Relaxed structures: Pm-3m TmIn3(111) on P63mc AlN(0001)A

1 cell of TmIn3(111) on 4 of AlN(0001)A, with [01-1] along [11-20]; the film is strained by −3.7% and −3.7% in the plane and +2.4% along its normal. The learned potential PET-MAD placed the film on the substrate, for up to three pairs of terminations. DFT then relaxed up to 6 Å on each side of the interface, with the rest of the substrate held and the rest of the film rigid, and the same atoms of each slab alone.

The interface (36 Al, 15 In, 36 N and 5 Tm atoms), relaxed in r2SCAN+rVV10:
92
Lattice="6.2031 0 0 -3.1016 5.3721 0 0 0 50.4" pbc="T T F"
Al 4.652 2.683 7.673
N 4.652 1.018 8.514
N -0.111 3.517 8.518
N 3.21 3.516 8.517
N 1.548 0.893 8.759
Al 1.549 4.474 8.916
Al 0.085 1.739 9.275
Al 3.015 1.738 9.275
Al -1.552 4.575 9.275
N 1.549 4.475 10.932
N -0.009 1.795 11.138
N 3.11 1.794 11.139
N -1.552 4.465 11.139
Al 1.55 0.893 11.692
Al 4.651 0.88 11.675
Al 0.01 3.589 11.674
Al 3.088 3.586 11.672
N 1.551 0.895 13.569
N 4.652 0.895 13.569
N 0 3.581 13.569
N 3.102 3.581 13.569
Al 0 1.791 14.157
Al 3.102 1.791 14.157
Al -1.551 4.477 14.157
Al 1.551 4.477 14.157
N 0 1.791 16.055
N 3.102 1.791 16.055
N -1.551 4.477 16.055
N 1.551 4.477 16.055
Al 1.551 0.895 16.643
Al 4.652 0.895 16.643
Al 0 3.581 16.643
Al 3.102 3.581 16.643
N 1.551 0.895 18.54
N 4.652 0.895 18.54
N 0 3.581 18.54
N 3.102 3.581 18.54
Al 0 1.791 19.129
Al 3.102 1.791 19.129
Al -1.551 4.477 19.129
Al 1.551 4.477 19.129
N 0 1.791 21.026
N 3.102 1.791 21.026
N -1.551 4.477 21.026
N 1.551 4.477 21.026
Al 1.551 0.895 21.615
Al 4.652 0.895 21.615
Al 0 3.581 21.615
Al 3.102 3.581 21.615
N 1.551 0.895 23.512
N 4.652 0.895 23.512
N 0 3.581 23.512
N 3.102 3.581 23.512
Al -0.003 1.792 24.104
Al 3.105 1.792 24.103
Al -1.551 4.473 24.103
Al 1.551 4.476 24.102
N -0.004 1.792 26.003
N 3.107 1.791 26.002
N -1.55 4.47 26.002
N 1.551 4.475 25.991
Al 1.552 0.893 26.55
Al 4.652 0.879 26.605
Al 0.013 3.587 26.605
Al 3.09 3.587 26.604
N 1.551 0.893 28.444
N 4.652 0.917 28.496
N -0.021 3.568 28.496
N 3.123 3.567 28.494
Al 0.001 1.788 29.007
Al 3.1 1.788 29.015
Al -1.552 4.475 29.015
Tm 1.553 4.474 29.731
In 0.066 1.746 31.812
In 3.071 1.767 31.811
In -1.553 4.505 31.811
In 4.648 0.867 34.327
In 0.017 3.589 34.325
In 3.07 3.592 34.334
Tm 1.549 0.89 34.553
Tm -1.542 2.673 37.133
In 1.558 2.672 37.135
In -3.091 5.359 37.132
In 0.008 5.36 37.135
Tm 1.562 4.464 39.769
In -0.01 1.786 39.877
In 3.124 1.784 39.871
In -1.543 4.442 39.873
Tm 1.559 0.88 42.451
In 4.661 0.88 42.719
In 0.008 3.564 42.715
In 3.12 3.564 42.715

The strained slab of Pm-3m TmIn3(111) alone (15 In and 5 Tm atoms), relaxed in r2SCAN+rVV10:
20
Lattice="6.2031 0 0 -3.1016 5.3721 0 0 0 25.6" pbc="T T F"
In 0.039 1.723 7.221
In 3.141 1.743 7.217
In -1.528 4.399 7.218
Tm 1.578 4.417 7.594
In 4.654 0.876 10.074
In -0.02 3.523 10.074
In 3.126 3.523 10.107
Tm 1.556 0.848 10.175
In 1.563 2.633 12.804
Tm 4.667 2.634 12.803
In 0.013 5.321 12.804
In 3.117 5.319 12.801
Tm 1.567 4.425 15.438
In -0.005 1.747 15.546
In 3.129 1.745 15.54
In -1.538 4.403 15.542
Tm 1.564 0.841 18.121
In 4.666 0.841 18.388
In 0.014 3.525 18.385
In 3.125 3.525 18.384

The interface (36 Al, 15 In, 36 N and 5 Tm atoms), relaxed in r2SCAN+rVV10:
92
Lattice="6.2031 0 0 -3.1016 5.3721 0 0 0 48" pbc="T T F"
N 1.55 0.866 6.84
N -0.026 3.592 6.84
N 3.122 3.594 6.837
Al -1.552 4.475 7.287
Al 0.213 1.912 7.373
Al 2.885 1.915 7.372
Al 1.548 4.227 7.372
N -0.023 1.776 9.227
N 3.123 1.777 9.226
N 1.55 4.501 9.226
N -1.551 4.476 9.255
Al 1.55 0.866 9.801
Al 4.651 0.894 9.827
Al -0.026 3.595 9.801
Al 3.126 3.595 9.801
N 1.551 0.895 11.698
N 4.652 0.895 11.698
N 0 3.581 11.698
N 3.102 3.581 11.698
Al 0 1.791 12.287
Al 3.102 1.791 12.287
Al -1.551 4.477 12.287
Al 1.551 4.477 12.287
N 0 1.791 14.184
N 3.102 1.791 14.184
N -1.551 4.477 14.184
N 1.551 4.477 14.184
Al 1.551 0.895 14.772
Al 4.652 0.895 14.772
Al 0 3.581 14.772
Al 3.102 3.581 14.772
N 1.551 0.895 16.67
N 4.652 0.895 16.67
N 0 3.581 16.67
N 3.102 3.581 16.67
Al 0 1.791 17.258
Al 3.102 1.791 17.258
Al -1.551 4.477 17.258
Al 1.551 4.477 17.258
N 0 1.791 19.156
N 3.102 1.791 19.156
N -1.551 4.477 19.156
N 1.551 4.477 19.156
Al 1.551 0.895 19.744
Al 4.652 0.895 19.744
Al 0 3.581 19.744
Al 3.102 3.581 19.744
N 1.551 0.895 21.642
N 4.652 0.895 21.642
N 0 3.581 21.642
N 3.102 3.581 21.642
Al 0 1.791 22.23
Al 3.102 1.791 22.23
Al -1.551 4.477 22.23
Al 1.551 4.477 22.23
N -0.001 1.785 24.126
N 3.101 1.806 24.133
N -1.549 4.473 24.137
N 1.547 4.473 24.137
Al 1.555 0.896 24.702
Al 4.645 0.896 24.703
Al -0.001 3.569 24.719
Al 3.101 3.593 24.734
N 1.565 0.892 26.588
N 4.633 0.89 26.59
N -0.002 3.539 26.63
N 3.101 3.612 26.678
Al -0.003 1.733 27.211
Al 3.098 1.78 27.217
Al -1.508 4.495 27.231
Al 1.507 4.491 27.228
N -0.004 1.391 29.015
In -0.003 5.059 29.822
In 1.654 2.414 30.023
In 4.558 2.415 30.042
Tm 3.112 5.098 30.339
Tm 3.115 1.311 32.756
In 0.015 1.347 32.932
In -1.518 4.012 32.902
In 1.551 4.009 32.89
In 1.578 0.429 35.563
In 4.677 0.43 35.566
Tm 0.026 3.115 35.565
In 3.126 3.114 35.567
Tm 3.129 4.906 38.2
In 1.558 2.228 38.308
In 4.691 2.226 38.302
In 0.025 4.884 38.304
Tm 3.127 1.322 40.883
In -1.515 4.006 41.146
In 1.576 4.006 41.147
In 0.025 1.322 41.151
